Relaxed structures from a DFT study of randomly placed Ni atoms on Al sites in Ni2Al3 (P-3m1); 3.0 per 100 lattice sites, or 5% of the Al sites

They can include metastable forms, forms that only their symmetry keeps from distorting, and reference structures, such as a clean host or a free molecule. Many lattices were held, and may come from another functional. Learned potentials proposed many of the starting structures, and made any amorphous part.

A periodic cell (114 Al and 86 Ni atoms), relaxed in PBEsol with the lattice free:
200
Lattice="-5.9869 10.3649 4.8634 11.9719 6.9119 -0.0065 -1.9862 3.4537 -14.5755" pbc="T T T"
Ni 1.996 5.755 -13.878
Ni 7.979 9.22 -13.88
Al 0.01 4.594 -12.871
Al -1.981 8.047 -12.853
Al 1.986 8.087 -12.864
Al 5.978 8.074 -12.874
Al 4.009 11.518 -12.88
Al 7.983 11.518 -12.878
Al 5.978 12.7 -11.458
Al -1.989 5.753 -11.431
Al 1.999 5.771 -11.437
Al 3.988 9.235 -11.437
Al 7.961 9.227 -11.433
Al -3.892 9.258 -11.395
Al -0.05 9.27 -11.401
Al 2.022 12.654 -11.434
Ni 0.011 4.598 -10.426
Ni -1.979 8.052 -10.427
Ni 1.997 8.084 -10.43
Ni 5.988 8.079 -10.428
Ni -4.026 11.515 -10.443
Ni 0.035 11.516 -10.43
Ni 4.003 11.524 -10.444
Ni 7.97 11.516 -10.434
Ni -1.997 14.968 -10.435
Ni 2.024 14.974 -10.428
Ni 5.974 14.988 -10.447
Ni 3.993 18.419 -10.353
Al -4.003 13.816 -9.766
Al -0.001 13.822 -9.752
Al -3.982 6.919 -9.736
Al 0.013 6.909 -9.712
Al 3.992 6.91 -9.729
Ni -1.986 10.373 -9.729
Al 9.978 10.371 -9.741
Al 1.991 17.264 -9.675
Al 5.992 17.265 -9.68
Al 2.048 10.394 -9.562
Al 5.951 10.395 -9.584
Al 3.995 13.782 -9.602
Ni 2.002 5.747 -9.013
Ni -1.984 5.766 -9.011
Ni -3.982 9.21 -9
Ni 0.021 9.213 -9.006
Ni 4.002 9.182 -9.029
Ni 7.98 9.222 -9.019
Ni -5.973 12.667 -9.006
Ni -2 12.684 -9.017
Ni 1.969 12.688 -9.028
Ni 6.015 12.692 -9.045
Ni -0.009 16.123 -9.009
Ni 3.991 16.11 -9.013
Al -0.002 4.576 -8
Al 2.02 8.037 -7.999
Al 5.988 8.046 -7.999
Al -1.983 8.161 -8.029
Al -3.898 11.473 -8.04
Al -0.091 11.479 -8.029
Ni 3.991 11.519 -8.003
Al 8.006 11.548 -8.006
Al -2.001 14.969 -8.015
Al 1.977 14.953 -7.996
Al 6.013 14.966 -8.01
Al 3.992 18.433 -7.983
Al 0.011 2.227 -6.556
Al 1.977 5.739 -6.576
Al 6 5.744 -6.572
Al -1.961 5.784 -6.587
Al -3.999 9.204 -6.56
Al 0.042 9.188 -6.56
Al 7.997 9.232 -6.577
Al 3.991 9.368 -6.626
Al -5.949 12.648 -6.58
Al 2.105 12.557 -6.633
Al 5.857 12.585 -6.635
Al -1.991 12.69 -6.565
Al -0.003 16.133 -6.572
Al 3.992 16.106 -6.579
Ni 0.004 4.598 -5.576
Ni 3.984 4.596 -5.567
Ni -1.971 8.064 -5.572
Ni 2.002 8.06 -5.564
Ni 5.994 8.073 -5.578
Ni 9.984 8.084 -5.578
Ni -3.973 11.506 -5.575
Ni 0.017 11.511 -5.582
Ni 7.991 11.518 -5.581
Ni -1.99 14.975 -5.567
Ni 2.002 14.965 -5.57
Ni 5.981 14.958 -5.579
Ni 3.994 18.427 -5.573
Ni 3.998 11.518 -5.494
Al 4.004 6.923 -4.913
Al 7.995 6.912 -4.878
Al -1.981 10.361 -4.874
Al -3.984 13.813 -4.853
Al 0.018 13.811 -4.884
Al 3.989 13.825 -4.854
Al 7.976 13.82 -4.922
Al 1.994 17.277 -4.869
Al 5.989 17.269 -4.87
Al 1.999 10.357 -4.814
Al 6.008 10.364 -4.845
Al -1.954 3.483 -4.733
Al 1.959 3.47 -4.712
Al 0.01 6.86 -4.712
Ni -0.003 2.285 -4.17
Ni -2.024 5.783 -4.174
Ni 2.032 5.773 -4.173
Ni 5.991 5.764 -4.157
Ni 4.007 9.211 -4.157
Ni 8.004 9.21 -4.158
Ni 1.996 12.67 -4.153
Ni 6.001 12.678 -4.156
Ni -3.996 9.206 -4.136
Ni 0.001 9.205 -4.145
Ni -5.982 12.654 -4.149
Ni -1.986 12.667 -4.15
Ni 0.005 16.115 -4.149
Ni 3.998 16.134 -4.145
Al 10.071 7.994 -3.169
Al 6.003 8.064 -3.154
Al 7.985 11.533 -3.156
Al 5.983 14.967 -3.164
Al 3.976 18.442 -3.156
Ni -0.01 4.61 -3.143
Al 4.001 4.628 -3.142
Al -2.025 8.076 -3.143
Al 2.028 8.057 -3.14
Al -3.968 11.501 -3.148
Al -0.001 11.518 -3.144
Al 4.025 11.538 -3.119
Al -1.984 14.968 -3.143
Al 2.023 14.986 -3.139
Al -0.002 2.472 -1.767
Al -1.895 5.712 -1.754
Al 1.858 5.684 -1.77
Al 5.987 5.759 -1.721
Al -4.055 9.191 -1.663
Al -0.011 9.192 -1.713
Al 4.003 9.226 -1.721
Al 8.03 9.227 -1.737
Al -2.016 12.67 -1.7
Al 2.003 12.678 -1.709
Al 6.065 12.721 -1.687
Al 4.071 16.167 -1.689
Ni 3.972 4.609 -0.719
Ni -2.012 8.035 -0.73
Ni 1.992 8.055 -0.72
Ni 5.999 8.074 -0.721
Ni 10.004 8.058 -0.741
Ni -3.991 11.523 -0.711
Ni -0.008 11.506 -0.699
Ni 4.001 11.534 -0.705
Ni 8.02 11.547 -0.724
Ni 2.013 14.967 -0.705
Ni 5.987 14.971 -0.696
Ni -0.004 4.615 -0.646
Al 3.987 6.91 -0.052
Al 7.996 6.915 -0.057
Al -0.001 0.006 0
Al 1.995 3.453 0.02
Al 5.975 3.457 -0.026
Al -0.004 6.923 0.038
Al -2.013 10.348 0.005
Al 1.997 10.363 -0.012
Al 6.009 10.383 -0.018
Al 9.975 10.363 0.02
Al 0 13.815 0.012
Ni 7.954 13.843 0.037
Ni 5.986 17.248 0.014
Al 4.023 13.836 0.115
Ni 0.001 2.296 0.701
Ni -1.991 5.764 0.707
Ni 1.997 5.77 0.704
Ni 5.985 5.764 0.693
Ni -4.009 9.208 0.711
Ni -0.007 9.209 0.719
Ni 4.001 9.217 0.691
Ni 7.986 9.218 0.689
Ni -2.003 12.659 0.712
Ni 1.997 12.662 0.708
Ni 5.994 12.663 0.705
Ni 3.99 16.126 0.7
Al -2.105 8.029 1.677
Al 2.027 8.079 1.699
Al -4.087 11.443 1.699
Al -0.008 11.484 1.73
Al 4.01 11.5 1.718
Al 8.001 11.633 1.694
Al 1.994 14.989 1.714
Ni 6.006 14.977 1.698
Al -4.121 9.129 3.121
Al -2.039 12.662 3.128
Al 2.001 12.67 3.14
Al 5.969 12.807 3.105
Al 4.114 16.021 3.097
Al -0.024 9.075 3.16
Ni -4.022 11.514 4.13
Ni 2.008 14.972 4.141

A periodic cell (114 Al and 86 Ni atoms), relaxed in PBEsol with the lattice free:
200
Lattice="3.9806 -6.9051 9.6986 -11.9779 -6.9184 0.0054 5.9899 -10.3718 -9.7165" pbc="T T T"
Ni -1.994 -14.981 -9.008
Ni 3.971 -11.507 -9.002
Al -4.032 -16.163 -8.008
Al -1.982 -12.661 -8.008
Al 1.997 -12.659 -7.998
Al 3.986 -9.233 -8.012
Al -3.993 -18.48 -6.564
Al -5.993 -14.985 -6.57
Al -2.017 -14.999 -6.583
Al 1.994 -14.976 -6.565
Al -0.005 -11.528 -6.565
Al 3.988 -11.526 -6.559
Ni -3.988 -16.154 -5.556
Ni -0.007 -16.142 -5.563
Ni -5.988 -12.679 -5.567
Ni -2 -12.681 -5.555
Ni 2.006 -12.681 -5.557
Ni 0 -9.226 -5.561
Ni 3.992 -9.22 -5.565
Ni 6.008 -12.7 -5.543
Al -5.979 -17.291 -4.856
Al 2 -17.274 -4.86
Al -7.977 -13.836 -4.852
Al -3.998 -13.848 -4.861
Al 0.001 -13.84 -4.883
Al -1.98 -17.346 -4.796
Al 4.011 -13.837 -4.816
Al -5.982 -10.375 -4.848
Al -1.995 -10.388 -4.813
Al 1.994 -10.38 -4.847
Al -3.953 -20.728 -4.626
Ni -3.982 -18.415 -4.169
Ni 0.036 -18.412 -4.165
Ni -2.006 -15.009 -4.211
Ni 5.99 -14.982 -4.151
Ni 1.999 -8.07 -4.154
Ni -5.979 -14.994 -4.14
Ni 1.996 -14.991 -4.145
Ni -7.98 -11.53 -4.148
Ni -3.986 -11.541 -4.142
Ni -0.01 -11.54 -4.146
Ni 3.999 -11.526 -4.146
Ni -1.993 -8.064 -4.146
Ni -2.036 -19.556 -3.125
Al 4.016 -16.283 -3.102
Al -0.115 -16.068 -3.09
Al -1.996 -12.841 -3.091
Al -5.978 -12.677 -3.142
Al 1.972 -12.683 -3.148
Al 6.075 -12.567 -3.092
Al -7.973 -9.228 -3.135
Al -3.988 -9.211 -3.142
Al 0.005 -9.213 -3.145
Al 3.993 -9.224 -3.147
Al 2.002 -5.765 -3.149
Al -1.988 -5.742 -3.142
Al -3.865 -16.181 -3.044
Al -2.015 -21.741 -1.792
Al -0.093 -18.549 -1.798
Ni -3.952 -18.447 -1.754
Ni 3.998 -18.444 -1.737
Al -6.018 -14.972 -1.718
Ni -2.011 -14.988 -1.727
Al 2.019 -14.985 -1.737
Al 5.967 -14.919 -1.75
Al -7.997 -11.537 -1.708
Al -3.981 -11.506 -1.717
Al -0.026 -11.499 -1.72
Al 3.958 -11.532 -1.716
Al -5.992 -8.061 -1.704
Al -1.978 -8.044 -1.704
Al 1.995 -8.048 -1.712
Al 0.041 -4.615 -1.715
Ni -2.018 -19.571 -0.684
Ni 1.935 -19.614 -0.708
Ni 0.021 -16.169 -0.707
Ni -4.047 -16.122 -0.67
Ni 3.996 -16.101 -0.704
Ni 7.965 -16.07 -0.704
Ni -6 -12.68 -0.702
Ni 1.976 -12.68 -0.717
Ni 5.955 -12.665 -0.703
Ni -2.004 -12.641 -0.692
Ni -7.996 -9.232 -0.694
Ni -3.988 -9.204 -0.707
Ni -0.002 -9.192 -0.703
Ni 3.98 -9.204 -0.708
Ni -6.001 -5.761 -0.705
Ni -1.977 -5.76 -0.7
Ni 2.003 -5.759 -0.713
Ni 0.049 -2.332 -0.682
Al 5.988 -17.327 -0.339
Al -2.045 -17.241 -0.302
Al 2.032 -17.324 -0.18
Al -0.054 -13.871 -0.159
Al -4.016 -20.688 -0.09
Al -5.978 -17.301 -0.11
Al -3.962 -13.847 -0.147
Al -1.99 -3.402 -0.148
Al -0.035 -20.744 0.032
Al 3.98 -13.828 0.012
Al -5.978 -10.366 -0.01
Al -1.994 -10.359 0.013
Al 1.984 -10.382 -0.006
Al -8.002 -6.919 0.006
Al -3.988 -6.894 0.011
Al 0.047 -6.875 0.166
Al 3.956 -6.891 0.156
Al 1.997 -3.508 0.174
Ni -2.03 -21.904 0.675
Ni -3.985 -18.416 0.699
Ni -0.02 -18.413 0.668
Ni 4.003 -18.423 0.692
Ni -5.987 -14.981 0.703
Ni -2.009 -15 0.703
Ni 1.974 -15 0.684
Ni 5.985 -14.997 0.683
Ni -0.009 -11.553 0.698
Ni -7.951 -11.509 0.689
Ni -3.993 -11.535 0.707
Ni 3.991 -11.523 0.702
Ni -10.007 -8.066 0.71
Ni -5.986 -8.058 0.711
Ni -1.992 -8.053 0.709
Ni 1.996 -8.102 0.684
Ni -3.998 -4.587 0.702
Ni -0.048 -4.572 0.691
Al -2.013 -19.561 1.694
Al 3.994 -16.151 1.687
Al -3.994 -16.128 1.713
Al -0.016 -16.143 1.687
Al -5.968 -12.669 1.717
Al -2.011 -12.7 1.708
Al 1.969 -12.698 1.694
Al 5.996 -12.668 1.696
Al -7.961 -9.215 1.722
Al -3.993 -9.216 1.711
Al 0.015 -9.243 1.716
Al 3.996 -9.242 1.71
Al -5.984 -5.741 1.709
Al -2.001 -5.699 1.719
Ni 1.994 -5.749 1.721
Al -0.048 -2.275 1.721
Al -4.009 -18.425 3.136
Al -0.003 -18.436 3.13
Al -6.008 -14.971 3.145
Al -2.002 -14.985 3.138
Al 1.985 -14.996 3.129
Al 5.974 -14.976 3.124
Al -8.13 -11.582 3.088
Al -0.022 -11.528 3.139
Al 3.981 -11.53 3.135
Al -2.001 -8.049 3.125
Al 2.002 -7.89 3.068
Al 0.159 -4.637 3.097
Al -4.012 -11.503 3.155
Al -5.99 -8.073 3.15
Ni -0.004 -16.131 4.141
Ni -2.012 -12.674 4.146
Ni 1.981 -12.677 4.132
Ni 5.981 -12.666 4.139
Ni -6.006 -12.643 4.147
Ni -7.995 -9.251 4.141
Ni -0.004 -9.206 4.137
Ni 3.978 -9.205 4.142
Ni -1.994 -5.737 4.149
Ni -4.011 -16.124 4.152
Ni -4.008 -9.219 4.164
Ni 2 -5.725 4.239
Al 3.982 -13.816 4.84
Al -1.995 -10.364 4.846
Al 1.976 -10.358 4.8
Al -0.005 -6.891 4.799
Al -7.987 -13.832 4.854
Al -4.019 -13.816 4.851
Al -0.013 -13.814 4.856
Al 5.964 -10.36 4.87
Al -6.028 -10.335 5.03
Ni -7.983 -11.555 5.541
Ni -1.975 -8.067 5.496
Ni 1.967 -8.075 5.477
Ni -6.007 -14.99 5.57
Ni -2.009 -14.97 5.554
Ni -4.003 -11.508 5.566
Ni -0.007 -11.498 5.559
Ni 3.97 -11.501 5.552
Al -6.021 -12.71 6.573
Al -2.016 -12.655 6.562
Al -3.846 -9.13 6.624
Al 3.833 -9.143 6.615
Al 1.98 -5.939 6.645
Al 0.004 -9.047 6.654
Al -5.994 -15.03 7.995
Al -4.051 -11.518 7.984
Al -0.012 -11.512 7.975
Ni 1.976 -8.075 7.984
Ni -6.023 -12.674 8.995
Ni -0.021 -9.255 9.037
Al 3.919 -6.924 9.503
Al -2.029 -10.321 9.57

A periodic cell (114 Al and 86 Ni atoms), relaxed in PBEsol with the lattice free:
200
Lattice="3.9856 -6.901 9.7086 9.9801 -3.4473 -9.7127 9.9813 10.358 4.8519" pbc="T T T"
Al 11.972 -2.295 -8.007
Al 9.993 -1.138 -6.579
Ni 7.991 -2.298 -5.551
Ni 11.969 -2.299 -5.565
Ni 13.93 1.128 -5.55
Al 10 -3.432 -4.793
Al 13.946 -3.406 -4.752
Al 11.984 -0.036 -4.734
Ni 11.974 -4.567 -4.182
Ni 9.994 -1.153 -4.184
Ni 14 -1.117 -4.164
Ni 15.975 2.312 -4.15
Ni 17.963 5.749 -4.152
Ni 6.005 -1.151 -4.138
Ni 11.979 2.292 -4.149
Al 14.02 1.193 -3.152
Al 19.941 4.602 -3.15
Al 10.092 -5.68 -3.084
Al 13.851 -5.686 -3.089
Ni 11.923 -2.311 -3.094
Al 8.101 -2.223 -3.079
Al 15.95 -2.244 -3.133
Al 9.954 1.043 -3.104
Al 17.952 1.17 -3.147
Al 15.977 4.59 -3.14
Ni 11.967 -4.529 -1.754
Al 13.774 -1.112 -1.768
Al 7.948 -4.613 -1.73
Al 5.975 -1.168 -1.716
Ni 10.051 -1.161 -1.743
Al 11.978 2.207 -1.698
Al 8.01 2.311 -1.714
Al 15.966 2.304 -1.707
Al 13.977 5.735 -1.706
Al 17.962 5.768 -1.706
Ni 9.953 -5.752 -0.694
Ni 13.988 -5.748 -0.7
Ni 3.985 -2.307 -0.705
Ni 7.962 -2.309 -0.696
Ni 11.964 -2.288 -0.706
Ni 15.94 -2.262 -0.72
Ni 5.994 1.143 -0.714
Ni 13.963 1.135 -0.712
Ni 9.993 1.151 -0.708
Ni 17.954 1.157 -0.697
Ni 11.995 4.575 -0.707
Ni 15.966 4.605 -0.695
Ni 19.955 4.619 -0.701
Al 10.001 -3.428 -0.289
Al 11.969 -6.836 -0.137
Al 13.929 -3.454 -0.143
Al 8.026 -0.018 -0.118
Al 13.96 -10.344 -0.005
Al 15.97 -6.888 0.038
Al 5.989 -3.455 0.006
Al 17.935 -3.433 -0.033
Al 3.995 0.003 0.006
Ni 11.971 -0.015 -0.014
Al 19.948 0.005 0.045
Al 9.982 3.438 0.035
Al 17.973 3.471 0.024
Al 11.977 6.886 0.006
Al 15.981 6.907 0.034
Al 15.926 0.023 0.127
Al 13.973 3.401 0.12
Ni 13.948 -8.032 0.701
Ni 8.008 -4.585 0.693
Ni 11.949 -4.559 0.694
Ni 15.947 -4.589 0.7
Ni 9.985 -1.173 0.687
Ni 13.958 -1.166 0.663
Ni 17.955 -1.153 0.711
Ni 1.991 -1.15 0.707
Ni 6 -1.138 0.708
Ni 4.002 2.315 0.708
Ni 7.984 2.29 0.709
Ni 11.968 2.279 0.697
Ni 15.99 2.315 0.688
Ni 19.969 2.326 0.715
Ni 9.967 5.744 0.71
Ni 13.973 5.747 0.708
Ni 17.983 5.773 0.718
Al 11.97 -9.18 1.706
Al 9.991 -5.727 1.706
Al 13.929 -5.724 1.702
Al 3.997 -2.294 1.716
Al 8.003 -2.291 1.705
Al 15.934 -2.322 1.709
Al 11.981 -2.217 1.683
Al 10.06 1.093 1.687
Ni 13.953 1.129 1.71
Al 6.002 1.162 1.712
Al 17.962 1.176 1.718
Al 21.959 1.183 1.712
Al 11.966 4.578 1.713
Al 15.976 4.593 1.718
Al 13.966 8.053 1.71
Al 18.093 -5.664 1.759
Al 19.946 -2.448 1.763
Al 7.847 4.673 1.764
Al 9.973 -8.047 3.146
Al 7.982 -4.593 3.142
Al 11.969 -4.565 3.128
Al 15.95 -4.642 3.131
Al 9.968 -1.16 3.145
Al 1.993 -1.144 3.135
Al 5.981 -1.14 3.149
Al 17.949 -1.128 3.128
Al 13.991 -1.004 3.091
Al 12.116 2.232 3.097
Al 15.819 2.215 3.084
Al 3.962 2.296 3.128
Al 8.032 2.284 3.121
Al 19.939 2.312 3.136
Al 9.99 5.734 3.131
Al 13.968 5.742 3.14
Ni 5.981 5.751 3.13
Al 11.972 9.207 3.142
Ni 5.985 -5.743 4.148
Ni 9.975 -5.74 4.142
Ni 7.979 -2.296 4.149
Ni 11.987 -2.279 4.129
Ni 15.957 -2.299 4.142
Ni 10.002 1.141 4.133
Ni 17.938 1.159 4.141
Ni 21.952 1.175 4.144
Ni 11.987 4.591 4.146
Ni 15.952 4.586 4.139
Ni 9.975 8.054 4.147
Ni 13.976 -5.753 4.15
Ni 3.991 -2.276 4.161
Ni 19.949 -2.256 4.16
Ni 13.97 1.148 4.226
Ni 5.979 1.16 4.151
Ni 8.015 4.587 4.159
Al 17.993 -3.477 4.689
Al 5.987 3.506 4.682
Al 7.943 6.885 4.7
Al 11.974 -6.896 4.824
Al 13.974 -3.452 4.845
Al 1.994 -3.434 4.838
Al 9.991 3.444 4.829
Al 17.952 3.456 4.831
Al 7.984 -6.904 4.861
Al 5.975 -3.436 4.885
Al 9.985 -3.443 4.863
Al 7.975 0.014 4.865
Al 11.974 -0.004 4.887
Al 15.976 -0.013 4.9
Al 19.95 0.021 4.858
Al 13.972 3.457 4.899
Al 11.968 6.9 4.855
Ni 3.983 -4.586 5.567
Ni 7.982 -4.6 5.564
Ni 11.982 -4.601 5.553
Ni 13.976 -1.163 5.562
Ni 17.97 -1.176 5.562
Ni 5.972 -1.137 5.567
Ni 9.97 -1.146 5.565
Ni 7.967 2.32 5.554
Ni 11.969 2.305 5.563
Ni 15.972 2.302 5.562
Ni 19.966 2.324 5.556
Ni 9.963 5.757 5.557
Ni 13.971 5.764 5.57
Al 5.985 -5.753 6.564
Al 9.988 -5.75 6.567
Al 7.971 -2.293 6.567
Al 11.983 -2.3 6.562
Al 15.989 -2.35 6.567
Al 13.965 1.144 6.594
Al 9.96 1.176 6.564
Al 17.972 1.151 6.563
Al 11.961 4.615 6.568
Al 15.983 4.614 6.56
Al 4.014 -4.594 7.995
Al 7.978 -4.599 7.998
Al 13.994 -1.179 8
Al 5.983 -1.144 7.985
Al 9.98 -1.143 7.978
Al 7.971 2.325 8.008
Al 11.96 2.314 8.004
Al 15.975 2.306 7.999
Al 9.964 5.753 8.007
Al 13.973 5.762 8.002
Ni 5.985 -5.746 9.001
Ni 7.973 -2.296 9.004
Ni 11.987 -2.306 9.007
Ni 17.966 1.149 9.002
Ni 9.969 1.166 9.008
Ni 13.977 1.154 9.004
Ni 11.964 4.608 9.004
Al 9.982 -3.457 9.679
Al 11.974 0.006 9.677
Al 13.963 3.46 9.717
Ni 9.971 -1.148 10.337
Ni 11.963 2.3 10.422
Ni 15.958 2.299 10.415
Al 13.952 1.149 11.425
Al 11.953 2.332 12.842
